Relaxed structures from a DFT study of the I2 stacking fault on (0001) in a random wurtzite Zn0.667Mg0.333O alloy

They can include metastable forms and reference structures, such as a clean host or a free molecule. Learned potentials proposed many of the starting structures, and made any amorphous part.

The alloy (Mg24O72Zn48), relaxed in r2SCAN:
144
Lattice="9.7384 -5.6225 0 0 11.245 0 1.6231 -0.9371 15.5801" pbc="T T T"
Mg 8.12 -4.671 0.275
Zn 6.479 -1.893 0.297
Zn 9.763 -1.876 0.3
Zn 1.639 0.949 0.29
Zn 4.877 0.918 0.298
Zn 8.116 0.928 0.295
Mg 6.476 3.733 0.267
Mg 9.742 3.739 0.276
Zn 3.247 3.755 0.289
Zn 1.62 6.555 0.298
Mg 4.841 6.564 0.28
Zn 3.252 9.365 0.296
O 6.499 3.753 2.241
O 9.745 3.767 2.249
O 8.096 6.56 2.246
O 3.248 -1.876 2.274
O 6.5 -1.882 2.275
O 9.731 -1.868 2.275
O 1.622 0.932 2.271
O 4.872 0.931 2.273
O 8.12 0.942 2.275
O 3.245 3.749 2.269
O 1.623 6.559 2.277
O 4.873 6.559 2.25
Zn 9.721 -3.755 2.871
Mg 1.629 -0.942 2.877
Zn 4.879 -0.949 2.888
Mg 8.107 -0.929 2.875
Zn 3.247 1.873 2.884
Zn 6.49 1.889 2.885
Zn 9.742 1.903 2.89
Zn 1.621 4.679 2.907
Zn 4.879 4.682 2.885
Mg 8.118 4.691 2.865
Zn 3.259 7.491 2.894
Mg 6.483 7.494 2.883
O 8.114 4.676 4.841
O 9.734 -3.747 4.864
O 1.621 -0.932 4.854
O 4.878 -0.941 4.88
O 8.13 -0.933 4.855
O 3.247 1.874 4.868
O 6.513 1.878 4.873
O 9.732 1.875 4.882
O 1.623 4.677 4.891
O 4.867 4.689 4.871
O 3.245 7.491 4.882
O 6.482 7.494 4.859
Zn 8.102 -2.814 5.492
Zn 3.249 -0.003 5.485
Zn 6.506 0.001 5.494
Mg 9.744 0.005 5.497
Mg 1.621 2.795 5.478
Zn 4.883 2.802 5.477
Mg 8.123 2.825 5.497
Mg 3.243 5.619 5.489
Zn 6.507 5.617 5.494
Zn 9.724 5.623 5.483
Zn 1.621 8.444 5.491
Zn 4.862 8.432 5.516
O 8.111 -2.808 7.479
O 3.249 0.003 7.471
O 6.507 -0.004 7.487
O 9.744 -0.027 7.476
O 1.624 2.818 7.454
O 4.864 2.825 7.471
O 8.122 2.817 7.464
O 3.258 5.599 7.466
O 6.481 5.624 7.481
O 9.734 5.623 7.47
O 1.623 8.431 7.485
O 4.88 8.419 7.506
Zn 3.251 -1.868 8.094
Mg 6.496 -1.875 8.096
Mg 9.74 -1.905 8.1
Zn 1.622 0.947 8.08
Zn 4.88 0.951 8.073
Zn 8.137 0.952 8.102
Mg 3.238 3.734 8.108
Zn 6.5 3.744 8.094
Zn 9.736 3.755 8.108
Zn 1.636 6.542 8.094
Mg 4.855 6.544 8.11
Zn 8.108 6.557 8.093
O 3.249 -1.876 10.076
O 6.486 -1.85 10.067
O 9.734 -1.866 10.06
O 1.613 0.935 10.062
O 4.871 0.944 10.056
O 8.13 0.941 10.079
O 3.23 3.746 10.073
O 6.488 3.748 10.075
O 9.743 3.749 10.081
O 1.62 6.575 10.076
O 4.865 6.572 10.078
O 8.107 6.562 10.085
Mg 4.877 -2.797 10.681
Zn 8.111 -2.795 10.694
Zn 3.246 0.006 10.667
Mg 6.496 0.028 10.665
Mg 9.751 -0.001 10.676
Zn 1.599 2.803 10.699
Zn 4.857 2.81 10.688
Zn 8.116 2.817 10.694
Zn 3.238 5.626 10.692
Zn 6.478 5.617 10.71
Zn 9.733 5.619 10.699
Mg 1.629 8.446 10.684
O 4.883 -2.806 12.647
O 6.495 0.001 12.632
O 9.735 -0.009 12.644
O 8.098 -2.812 12.673
O 3.26 0.004 12.653
O 1.615 2.808 12.669
O 4.857 2.821 12.663
O 8.12 2.815 12.681
O 3.239 5.612 12.667
O 6.479 5.643 12.691
O 9.738 5.62 12.683
O 1.632 8.432 12.662
Mg 8.12 -4.682 13.272
Zn 3.266 -1.872 13.283
Mg 6.486 -1.853 13.271
Zn 9.724 -1.881 13.286
Zn 1.637 0.932 13.276
Zn 4.891 0.946 13.272
Zn 8.112 0.924 13.278
Mg 3.231 3.745 13.267
Zn 9.755 3.743 13.309
Zn 6.483 3.753 13.278
Zn 1.613 6.547 13.281
Mg 4.836 6.576 13.263
O 6.492 -1.881 15.237
O 3.251 3.75 15.234
O 8.104 6.54 15.247
O 4.858 6.561 15.233
O 3.246 -1.873 15.265
O 9.739 -1.888 15.27
O 1.631 0.936 15.255
O 4.885 0.939 15.251
O 8.116 0.927 15.253
O 9.736 3.746 15.291
O 6.493 3.755 15.259
O 1.619 6.557 15.257

The alloy (Mg24O72Zn48), relaxed in r2SCAN:
144
Lattice="9.7384 -5.6225 0 0 11.245 0 -1.6231 -0.9371 15.5813" pbc="T T T"
Mg 8.122 -4.674 0.279
Zn 3.253 -1.882 0.295
Zn 6.479 -1.892 0.297
Zn 1.641 0.945 0.287
Zn 4.878 0.917 0.306
Zn 8.114 0.929 0.293
Zn 0.024 3.744 0.296
Mg 6.476 3.733 0.27
Zn 3.248 3.751 0.285
Zn 1.618 6.555 0.294
Mg 4.84 6.565 0.272
Mg 0.004 9.361 0.277
O 6.496 3.757 2.244
O 4.867 6.56 2.241
O 0.007 9.39 2.25
O 8.1 -4.689 2.252
O 3.249 -1.882 2.273
O 6.502 -1.88 2.275
O 1.626 0.922 2.268
O 4.875 0.932 2.281
O 8.117 0.944 2.273
O -0.004 3.749 2.272
O 3.248 3.743 2.265
O 1.615 6.556 2.273
Mg 6.478 -3.754 2.871
Zn 4.875 -0.953 2.894
Mg 1.633 -0.949 2.882
Mg 8.115 -0.927 2.872
Zn -0.003 1.863 2.871
Zn 3.239 1.868 2.888
Zn 6.497 1.896 2.895
Zn 1.627 4.674 2.892
Zn 4.871 4.692 2.878
Mg 8.118 4.684 2.873
Zn -0.002 7.528 2.886
Zn 3.25 7.481 2.891
O 6.499 -3.74 4.846
O 1.629 -0.94 4.858
O 4.881 -0.937 4.884
O 8.116 -0.942 4.854
O -0.003 1.874 4.864
O 3.264 1.876 4.874
O 6.487 1.873 4.882
O 1.615 4.688 4.876
O 4.871 4.686 4.865
O 8.114 4.692 4.851
O -0.003 7.495 4.878
O 3.236 7.497 4.878
Zn 4.87 -2.826 5.495
Mg 8.117 -2.816 5.487
Zn 0.006 -0.002 5.487
Zn 3.248 -0.001 5.497
Mg 6.506 0.002 5.495
Zn 1.633 2.8 5.477
Mg 4.877 2.823 5.487
Zn 8.111 2.824 5.492
Mg -0.011 5.622 5.489
Zn 3.25 5.616 5.491
Zn 6.49 5.637 5.485
Zn 1.61 8.443 5.514
O 4.868 -2.811 7.483
O 8.119 -2.8 7.459
O 0.003 0.005 7.47
O 3.259 -0.004 7.489
O 6.5 -0.027 7.476
O 1.617 2.825 7.471
O 4.875 2.817 7.457
O 8.115 2.81 7.485
O 0.01 5.601 7.466
O 3.233 5.624 7.482
O 6.491 5.627 7.471
O 1.633 8.422 7.504
Zn 8.116 -4.672 8.083
Mg 3.251 -1.876 8.095
Mg 6.494 -1.903 8.105
Zn 8.127 0.922 8.096
Zn 1.634 0.952 8.075
Zn 4.892 0.952 8.098
Mg -0.006 3.737 8.112
Zn 3.255 3.743 8.091
Zn 6.487 3.756 8.104
Mg 1.608 6.546 8.108
Zn 4.861 6.555 8.095
Zn 0.005 9.378 8.094
O 8.106 -4.687 10.064
O 3.241 -1.851 10.067
O 6.488 -1.865 10.064
O 1.624 0.944 10.057
O 4.884 0.941 10.076
O 8.111 0.953 10.077
O -0.015 3.747 10.077
O 3.242 3.748 10.074
O 6.496 3.749 10.079
O 1.619 6.573 10.078
O 4.861 6.562 10.087
O 0.003 9.369 10.076
Zn 4.864 -2.795 10.695
Zn 8.091 -2.819 10.701
Zn 0 0.006 10.669
Mg 3.251 0.028 10.663
Mg 6.504 0.001 10.677
Zn 1.612 2.81 10.69
Zn 4.87 2.817 10.693
Mg 8.12 2.826 10.683
Zn -0.009 5.627 10.692
Zn 3.231 5.616 10.71
Zn 6.487 5.619 10.699
Mg 1.63 8.449 10.68
O 3.249 0.001 12.631
O 6.487 -0.009 12.645
O 1.638 8.439 12.646
O 4.851 -2.812 12.675
O 8.107 -2.815 12.671
O 0.014 0.003 12.654
O 1.612 2.82 12.664
O 4.874 2.814 12.679
O 8.123 2.81 12.661
O -0.008 5.612 12.667
O 3.233 5.643 12.691
O 6.492 5.619 12.683
Zn 8.13 -4.692 13.277
Mg 3.24 -1.852 13.273
Zn 6.478 -1.881 13.287
Zn 1.646 0.945 13.272
Zn 4.865 0.924 13.28
Zn 8.104 0.925 13.281
Mg -0.015 3.744 13.267
Zn 6.509 3.743 13.311
Zn 3.238 3.752 13.277
Mg 1.589 6.576 13.261
Mg 4.875 6.562 13.273
Zn 0.02 9.372 13.282
O 3.246 -1.88 15.239
O 0.005 3.748 15.235
O 1.609 6.561 15.23
O 8.124 -4.69 15.256
O 6.493 -1.888 15.27
O 1.641 0.935 15.251
O 4.868 0.928 15.255
O 8.11 0.935 15.256
O 6.489 3.745 15.292
O 3.247 3.754 15.258
O 4.86 6.539 15.25
O 0 9.369 15.264

The alloy (Mg24O72Zn48), relaxed in r2SCAN:
144
Lattice="9.7384 -5.6225 0 0 11.245 0 0 1.8742 15.5816" pbc="T T T"
Zn 6.477 -1.889 0.29
Zn 4.877 0.92 0.301
Zn 8.115 0.933 0.293
Zn 1.64 0.951 0.288
Zn 0.023 3.747 0.296
Mg 6.479 3.734 0.272
Zn 3.25 3.753 0.284
Zn 1.62 6.559 0.295
Mg 4.843 6.564 0.276
Mg 8.123 6.573 0.277
Mg 0.007 9.361 0.28
Zn 3.252 9.364 0.297
O 6.504 3.756 2.247
O 4.879 6.557 2.246
O 8.102 6.56 2.25
O 6.495 -1.874 2.267
O 9.729 -1.864 2.273
O 1.624 0.937 2.269
O 4.868 0.936 2.277
O 8.115 0.95 2.272
O 3.25 3.747 2.264
O 1.621 6.561 2.273
O 0.013 9.388 2.252
O 3.246 9.365 2.274
Zn 9.729 -3.748 2.873
Zn 4.872 -0.946 2.889
Mg 8.102 -0.922 2.862
Zn 3.242 1.877 2.892
Zn 6.485 1.892 2.895
Zn 9.737 1.9 2.899
Zn 1.628 4.678 2.885
Zn 4.875 4.682 2.883
Mg 8.128 4.689 2.873
Zn 3.264 7.48 2.891
Mg 6.488 7.505 2.871
Mg 1.633 10.312 2.878
O 8.12 -0.931 4.84
O 6.492 7.485 4.846
O 9.731 -3.749 4.868
O 4.858 -0.942 4.879
O 3.25 1.868 4.879
O 6.503 1.875 4.882
O 1.623 4.686 4.87
O 4.892 4.688 4.871
O 8.104 4.678 4.853
O 0 7.493 4.889
O 3.241 7.497 4.876
O 1.619 10.295 4.856
Zn 8.098 -2.799 5.479
Zn 3.225 -0.006 5.511
Zn 6.49 -0.015 5.49
Mg 9.737 -0.012 5.484
Zn 1.622 2.809 5.481
Zn 4.872 2.813 5.493
Mg 8.122 2.819 5.5
Zn 3.261 5.61 5.479
Mg 6.507 5.631 5.501
Zn 9.732 5.615 5.485
Mg 1.62 8.432 5.497
Zn 4.882 8.42 5.495
O 8.111 -2.809 7.467
O 3.254 -0.016 7.502
O 6.49 0 7.48
O 1.624 2.813 7.469
O 4.882 2.806 7.488
O 8.121 2.784 7.479
O 0.002 5.631 7.457
O 3.241 5.634 7.473
O 6.5 5.625 7.466
O 9.736 5.616 7.478
O 1.635 8.41 7.471
O 4.858 8.433 7.484
Zn 6.485 -1.879 8.095
Zn 9.737 -1.864 8.08
Zn 1.626 0.941 8.09
Mg 4.872 0.933 8.092
Mg 8.116 0.906 8.103
Zn 3.254 3.76 8.074
Zn 6.512 3.76 8.103
Mg 1.617 6.544 8.112
Zn 4.878 6.553 8.095
Zn 8.114 6.567 8.105
Zn 0.012 9.353 8.097
Mg 3.233 9.355 8.112
O 6.484 -1.872 10.087
O 9.728 -1.876 10.062
O 1.625 0.934 10.073
O 8.11 0.946 10.063
O 4.863 0.96 10.065
O 3.247 3.754 10.057
O 6.507 3.752 10.079
O 9.735 3.764 10.078
O 1.608 6.557 10.077
O 4.866 6.559 10.077
O 8.121 6.56 10.079
O 3.243 9.383 10.08
Zn 8.11 -2.815 10.7
Mg 3.253 0.015 10.68
Zn 6.487 0.016 10.695
Zn 9.714 -0.009 10.7
Zn 1.622 2.816 10.666
Mg 4.873 2.838 10.663
Mg 8.127 2.811 10.677
Zn 3.235 5.62 10.69
Zn 6.495 5.628 10.694
Zn 1.615 8.437 10.693
Zn 4.855 8.427 10.712
Mg 0.006 11.259 10.685
O 3.26 0.006 12.646
O 4.872 2.813 12.63
O 8.111 2.803 12.645
O 8.116 -2.815 12.683
O 6.474 0 12.675
O 9.731 -0.002 12.671
O 1.637 2.815 12.652
O 3.235 5.632 12.664
O 6.498 5.626 12.68
O 1.616 8.424 12.668
O 4.857 8.454 12.692
O 0.009 11.244 12.662
Mg 6.498 -1.871 13.273
Zn 1.643 0.94 13.284
Zn 8.101 0.932 13.286
Mg 4.862 0.959 13.271
Zn 0.014 3.742 13.276
Zn 6.488 3.736 13.279
Zn 9.728 3.737 13.281
Zn 3.268 3.757 13.27
Mg 1.608 6.556 13.268
Zn 4.862 6.564 13.278
Zn 8.133 6.554 13.313
Mg 3.213 9.388 13.263
O 6.484 -1.892 15.249
O 4.866 0.934 15.237
O 3.263 3.75 15.249
O 1.629 6.562 15.236
O 3.236 9.373 15.233
O 1.623 0.939 15.266
O 8.116 0.927 15.27
O 0.008 3.748 15.256
O 6.491 3.741 15.254
O 9.735 3.747 15.256
O 4.873 6.566 15.259
O 8.115 6.557 15.294

The alloy (Mg24O72Zn48), relaxed in r2SCAN:
144
Lattice="9.7384 -5.6225 0 0 11.245 0 -1.6231 0.9371 15.5807" pbc="T T T"
Mg 8.123 -4.674 0.274
Zn 6.481 -1.896 0.297
Zn 1.641 0.946 0.288
Zn 4.876 0.919 0.301
Zn 8.114 0.929 0.303
Zn 0.026 3.743 0.305
Mg 6.476 3.736 0.281
Zn 3.248 3.754 0.283
Zn 1.622 6.554 0.306
Mg 4.846 6.564 0.274
Mg 0.006 9.361 0.276
Zn 3.254 9.363 0.294
O 4.883 6.561 2.243
O 8.103 6.551 2.246
O 0.014 9.389 2.246
O 3.255 -1.878 2.269
O 6.502 -1.885 2.275
O 1.628 0.92 2.268
O 4.866 0.934 2.275
O 8.114 0.945 2.287
O -0.007 3.746 2.285
O 3.246 3.746 2.263
O 6.497 3.762 2.257
O 1.628 6.559 2.286
Zn 4.881 -0.947 2.886
Mg 8.107 -0.93 2.871
Zn -0.004 1.852 2.867
Zn 3.238 1.875 2.887
Zn 6.479 1.894 2.89
Zn 1.627 4.674 2.895
Zn 4.864 4.693 2.884
Mg 8.131 4.683 2.87
Zn 0.001 7.528 2.888
Zn 3.274 7.491 2.886
Mg 6.494 7.491 2.878
Mg 1.639 10.294 2.881
O 6.503 -3.754 4.847
O 8.129 -0.932 4.842
O 8.108 4.668 4.84
O 4.882 -0.932 4.869
O -0.003 1.855 4.852
O 3.239 1.875 4.865
O 6.495 1.89 4.868
O 1.607 4.685 4.871
O 4.867 4.693 4.864
O 0.007 7.489 4.868
O 3.257 7.504 4.865
O 1.633 10.296 4.851
Zn 3.263 -1.87 5.5
Zn 6.515 -1.881 5.48
Zn 1.614 0.92 5.483
Mg 8.109 0.941 5.458
Zn 4.874 0.953 5.483
Mg -0.008 3.72 5.456
Zn 3.237 3.757 5.474
Mg 6.484 3.758 5.474
Zn 8.119 6.533 5.478
Mg 1.642 6.562 5.459
Zn 4.879 6.572 5.488
Zn -0.002 9.373 5.486
O 8.122 0.92 7.441
O 6.498 3.75 7.447
O -0.013 3.758 7.435
O 1.607 6.56 7.442
O 3.24 -1.865 7.486
O 6.49 -1.867 7.467
O 1.628 0.929 7.468
O 4.876 0.936 7.471
O 3.241 3.746 7.466
O 4.864 6.56 7.475
O 8.109 6.55 7.463
O 0.016 9.36 7.473
Zn 4.87 -2.808 8.092
Zn 8.114 -2.818 8.074
Mg 3.258 0.011 8.086
Mg 6.5 0.006 8.079
Zn 1.595 2.813 8.068
Zn 4.876 2.82 8.087
Zn 8.12 2.796 8.081
Mg 0.002 5.617 8.094
Zn 3.226 5.627 8.079
Zn 6.482 5.616 8.099
Mg 1.636 8.414 8.095
Zn -0.004 11.243 8.087
O 6.486 0.019 10.05
O 4.862 -2.805 10.091
O 8.107 -2.813 10.063
O 3.235 0.03 10.065
O 1.623 2.817 10.056
O 4.88 2.811 10.076
O 8.104 2.827 10.072
O -0.016 5.624 10.065
O 3.238 5.626 10.071
O 6.499 5.619 10.08
O 1.619 8.451 10.072
O 0.002 11.237 10.076
Mg 1.631 -0.922 10.696
Zn 4.865 -0.912 10.689
Zn 8.087 -0.941 10.691
Zn -0.001 1.876 10.666
Mg 3.248 1.906 10.681
Mg 6.5 1.878 10.695
Zn 1.608 4.686 10.686
Zn 4.867 4.69 10.684
Mg 8.12 4.696 10.698
Zn -0.011 7.506 10.686
Zn 3.23 7.493 10.71
Zn 6.487 7.491 10.696
O 3.249 1.877 12.644
O 1.639 -0.933 12.657
O 4.853 -0.935 12.671
O 8.106 -0.938 12.665
O 0.013 1.877 12.653
O 6.487 1.866 12.659
O 1.609 4.696 12.662
O 4.873 4.688 12.675
O 8.124 4.681 12.672
O -0.008 7.487 12.663
O 3.233 7.517 12.691
O 6.494 7.492 12.682
Mg 4.876 -2.807 13.267
Zn 8.129 -2.815 13.273
Zn 0.02 0.003 13.286
Mg 3.244 0.021 13.277
Zn 6.479 -0.009 13.293
Zn 1.641 2.822 13.273
Zn 4.865 2.804 13.289
Zn 8.107 2.796 13.291
Mg -0.018 5.62 13.266
Zn 3.238 5.626 13.275
Zn 6.505 5.616 13.312
Mg 1.589 8.447 13.266
O 3.249 -0.006 15.241
O 0.003 5.624 15.236
O 1.612 8.432 15.235
O 4.863 8.414 15.244
O 8.125 -2.813 15.254
O 0.002 -0.001 15.266
O 6.496 -0.013 15.278
O 1.639 2.812 15.25
O 4.87 2.805 15.263
O 8.113 2.805 15.266
O 3.249 5.628 15.257
O 6.489 5.617 15.294

The alloy (Mg24O72Zn48), relaxed in r2SCAN:
144
Lattice="9.7384 -5.6225 0 0 11.245 0 0 -1.8742 15.5796" pbc="T T T"
Mg 8.123 -4.673 0.277
Zn 3.254 -1.882 0.293
Zn 6.481 -1.896 0.297
Zn 1.64 0.948 0.289
Zn 4.874 0.921 0.302
Zn 8.113 0.929 0.302
Zn 0.027 3.743 0.306
Mg 6.475 3.737 0.283
Zn 3.248 3.755 0.284
Zn 1.622 6.555 0.306
Mg 4.846 6.565 0.275
Mg 0.004 9.361 0.276
O 8.103 -4.691 2.249
O 4.884 6.562 2.244
O 0.01 9.389 2.246
O 3.253 -1.878 2.269
O 6.501 -1.884 2.273
O 9.734 -1.874 2.285
O 1.626 0.924 2.269
O 4.864 0.935 2.276
O 8.11 0.945 2.285
O 3.247 3.748 2.264
O 6.495 3.762 2.26
O 1.626 6.562 2.286
Mg 6.493 -3.751 2.884
Zn 9.733 -3.766 2.874
Mg 1.635 -0.949 2.873
Zn 4.88 -0.947 2.881
Mg 8.107 -0.93 2.867
Zn 3.236 1.878 2.888
Zn 6.477 1.895 2.893
Zn 9.736 1.905 2.884
Zn 1.63 4.677 2.898
Zn 4.863 4.695 2.888
Mg 8.127 4.686 2.871
Zn 3.274 7.49 2.889
O 1.623 -0.947 4.842
O 8.131 -0.931 4.837
O 8.103 4.672 4.841
O 9.735 -3.755 4.859
O 6.502 -3.746 4.853
O 4.876 -0.936 4.864
O 3.237 1.876 4.868
O 6.49 1.889 4.872
O 9.734 1.866 4.865
O 1.616 4.696 4.873
O 4.868 4.695 4.868
O 3.257 7.501 4.866
Zn 8.119 -4.71 5.483
Zn 3.248 -1.867 5.486
Zn 6.515 -1.864 5.483
Zn 1.614 0.916 5.48
Zn 4.869 0.943 5.476
Mg 8.102 0.935 5.459
Mg -0.001 3.741 5.46
Zn 9.732 3.747 5.474
Zn 3.241 3.758 5.486
Mg 6.482 3.757 5.478
Mg 1.631 6.576 5.461
Zn 4.883 6.572 5.501
O 8.124 0.934 7.438
O 0.007 3.73 7.441
O 1.646 6.546 7.443
O 8.11 -4.684 7.469
O 3.253 -1.885 7.469
O 6.504 -1.878 7.468
O 1.61 0.938 7.464
O 4.868 0.932 7.467
O 3.236 3.745 7.477
O 6.489 3.748 7.454
O 9.733 3.735 7.462
O 4.866 6.568 7.488
Zn 9.729 -5.639 8.076
Mg 4.885 -2.801 8.085
Mg 8.125 -2.81 8.079
Zn 3.228 -0.005 8.07
Zn 6.506 0.006 8.085
Mg 1.622 2.804 8.089
Zn 4.865 2.81 8.085
Zn 8.101 2.802 8.095
Zn 0.016 5.612 8.074
Mg 3.258 5.609 8.096
Zn 6.491 5.616 8.099
Zn 1.62 8.422 8.083
O 8.111 -2.794 10.049
O 9.729 -5.627 10.066
O 4.861 -2.782 10.065
O 3.249 0.004 10.059
O 6.506 -0.001 10.073
O 9.729 0.017 10.066
O 1.607 2.812 10.063
O 4.864 2.813 10.075
O 8.122 2.806 10.076
O 3.242 5.642 10.073
O 6.485 5.626 10.094
O 1.627 8.423 10.072
Zn 9.712 -3.754 10.69
Zn 6.49 -3.725 10.69
Zn 1.624 -0.937 10.664
Mg 4.875 -0.906 10.682
Mg 8.127 -0.934 10.692
Zn 3.231 1.874 10.684
Zn 6.492 1.876 10.686
Zn 1.612 4.693 10.683
Zn 4.851 4.681 10.711
Zn 8.11 4.676 10.698
Mg 0.006 7.507 10.695
Mg 3.256 7.514 10.696
O 4.874 -0.935 12.644
O 9.73 -3.75 12.664
O 6.477 -3.747 12.672
O 1.637 -0.936 12.652
O 8.111 -0.946 12.656
O 3.233 1.885 12.661
O 6.497 1.876 12.676
O 1.615 4.676 12.661
O 4.855 4.705 12.692
O 8.117 4.679 12.683
O 0.008 7.492 12.67
O 3.262 7.502 12.657
Mg 4.867 -2.79 13.277
Zn 8.103 -2.821 13.292
Zn 0.014 -0.005 13.272
Zn 3.265 0.011 13.271
Zn 6.49 -0.008 13.289
Zn 9.731 -0.015 13.289
Mg 1.606 2.808 13.265
Zn 4.861 2.814 13.275
Zn 8.128 2.804 13.313
Mg 3.212 5.636 13.265
Mg 6.499 5.626 13.267
Zn 1.643 8.437 13.287
O 4.872 -2.816 15.242
O 3.261 0.002 15.249
O 1.626 2.814 15.235
O 3.235 5.621 15.234
O 6.486 5.603 15.243
O 8.119 -2.824 15.276
O 0.009 -0.001 15.253
O 6.492 -0.005 15.263
O 9.735 -0.006 15.264
O 4.872 2.818 15.257
O 8.111 2.807 15.294
O 1.624 8.434 15.266

The alloy (Mg24O72Zn48), relaxed in r2SCAN:
144
Lattice="9.7384 -5.6225 0 0 11.245 0 1.6231 0.9371 15.5808" pbc="T T T"
Zn 6.481 -1.896 0.298
Zn 9.764 -1.879 0.307
Zn 1.64 0.947 0.286
Zn 4.875 0.919 0.301
Zn 8.114 0.929 0.303
Mg 6.475 3.737 0.282
Mg 9.743 3.739 0.274
Zn 3.248 3.755 0.283
Zn 1.622 6.555 0.305
Mg 4.847 6.565 0.275
Mg 8.122 6.571 0.276
Zn 3.254 9.363 0.293
O 9.75 3.768 2.245
O 4.884 6.562 2.243
O 8.102 6.553 2.248
O 6.503 -1.885 2.275
O 9.732 -1.875 2.286
O 1.627 0.922 2.266
O 4.865 0.933 2.275
O 8.111 0.944 2.287
O 3.244 3.748 2.263
O 6.497 3.763 2.258
O 1.628 6.562 2.285
O 3.256 9.368 2.268
Zn 9.734 -3.769 2.869
Zn 4.883 -0.948 2.886
Mg 8.107 -0.93 2.872
Zn 3.237 1.876 2.883
Zn 6.476 1.894 2.89
Zn 9.737 1.907 2.882
Zn 1.626 4.678 2.898
Zn 4.863 4.694 2.885
Mg 8.128 4.685 2.872
Zn 3.275 7.491 2.887
Mg 6.494 7.493 2.883
Mg 1.638 10.295 2.875
O 8.133 -0.931 4.843
O 8.103 4.672 4.843
O 1.63 10.297 4.844
O 9.738 -3.765 4.854
O 4.885 -0.938 4.869
O 3.237 1.875 4.862
O 6.488 1.888 4.867
O 9.738 1.872 4.863
O 1.605 4.697 4.875
O 4.864 4.692 4.864
O 3.261 7.504 4.864
O 6.503 7.495 4.853
Zn 6.524 -1.875 5.494
Mg 9.733 -1.9 5.461
Zn 1.618 0.917 5.479
Zn 4.865 0.944 5.478
Mg 8.105 0.944 5.454
Zn 3.231 3.755 5.473
Mg 6.48 3.755 5.473
Zn 9.737 3.753 5.477
Zn 8.121 6.538 5.484
Mg 1.636 6.581 5.458
Zn 4.883 6.568 5.494
Zn 3.255 9.38 5.493
O 9.733 -1.864 7.44
O 8.121 0.926 7.436
O 6.489 3.742 7.448
O 1.629 6.544 7.441
O 6.492 -1.865 7.482
O 1.617 0.928 7.464
O 4.879 0.929 7.467
O 9.742 3.745 7.464
O 3.234 3.753 7.463
O 4.861 6.555 7.48
O 8.111 6.558 7.472
O 3.266 9.361 7.477
Zn 8.123 -2.808 8.091
Zn 3.245 0.002 8.085
Mg 6.51 0.01 8.089
Mg 9.742 0.004 8.081
Zn 1.606 2.806 8.072
Zn 4.851 2.809 8.072
Zn 8.114 2.801 8.082
Mg 3.243 5.618 8.091
Zn 6.486 5.611 8.088
Zn 9.73 5.617 8.095
Zn 1.634 8.417 8.08
Mg 4.889 8.419 8.091
O 9.732 0.019 10.05
O 8.109 -2.806 10.089
O 3.249 -0.007 10.075
O 6.483 0.029 10.067
O 1.611 2.81 10.062
O 4.871 2.816 10.06
O 8.126 2.806 10.07
O 3.229 5.625 10.065
O 6.488 5.622 10.077
O 9.745 5.618 10.079
O 1.612 8.45 10.073
O 4.868 8.453 10.07
Zn 9.733 -3.757 10.697
Mg 4.877 -0.921 10.696
Zn 8.112 -0.915 10.692
Zn 3.243 1.877 10.665
Mg 6.495 1.904 10.685
Mg 9.748 1.877 10.694
Zn 1.595 4.681 10.691
Zn 4.853 4.686 10.686
Zn 8.116 4.684 10.684
Zn 3.237 7.506 10.684
Zn 6.477 7.492 10.708
Mg 1.629 10.318 10.697
O 6.496 1.876 12.646
O 9.739 -3.754 12.682
O 4.886 -0.933 12.657
O 8.1 -0.936 12.672
O 3.259 1.877 12.652
O 9.733 1.865 12.658
O 1.614 4.684 12.664
O 4.855 4.697 12.662
O 8.12 4.686 12.675
O 3.239 7.487 12.662
O 6.48 7.517 12.69
O 1.632 10.304 12.672
Mg 8.122 -2.808 13.268
Zn 3.267 0.004 13.286
Mg 6.49 0.02 13.278
Zn 9.726 -0.009 13.294
Zn 1.636 2.807 13.274
Zn 4.887 2.822 13.272
Zn 8.112 2.803 13.291
Mg 3.228 5.62 13.266
Zn 6.485 5.626 13.274
Zn 9.751 5.616 13.312
Zn 1.616 8.418 13.289
Mg 4.836 8.447 13.265
O 8.109 -2.831 15.244
O 6.496 -0.006 15.242
O 3.248 5.625 15.236
O 4.859 8.432 15.234
O 3.248 -0.001 15.265
O 9.742 -0.013 15.277
O 1.631 2.811 15.254
O 4.884 2.813 15.251
O 8.116 2.805 15.265
O 6.495 5.629 15.257
O 9.734 5.618 15.294
O 1.62 8.428 15.265
